Relaxed crystal structures

In2Ge2Te (R-3m), relaxed in r2SCAN+rVV10:
{"group": "R-3m", "cell": {"a": 4.398, "c": 54.838}, "sites": [["Ge", "6c", 0, 0, 0.0223], ["In", "6c", 0, 0, 0.3661], ["Te", "6c", 0, 0, 0.4221], ["In", "6c", 0, 0, 0.7804], ["Ge", "6c", 0, 0, 0.8285]]}
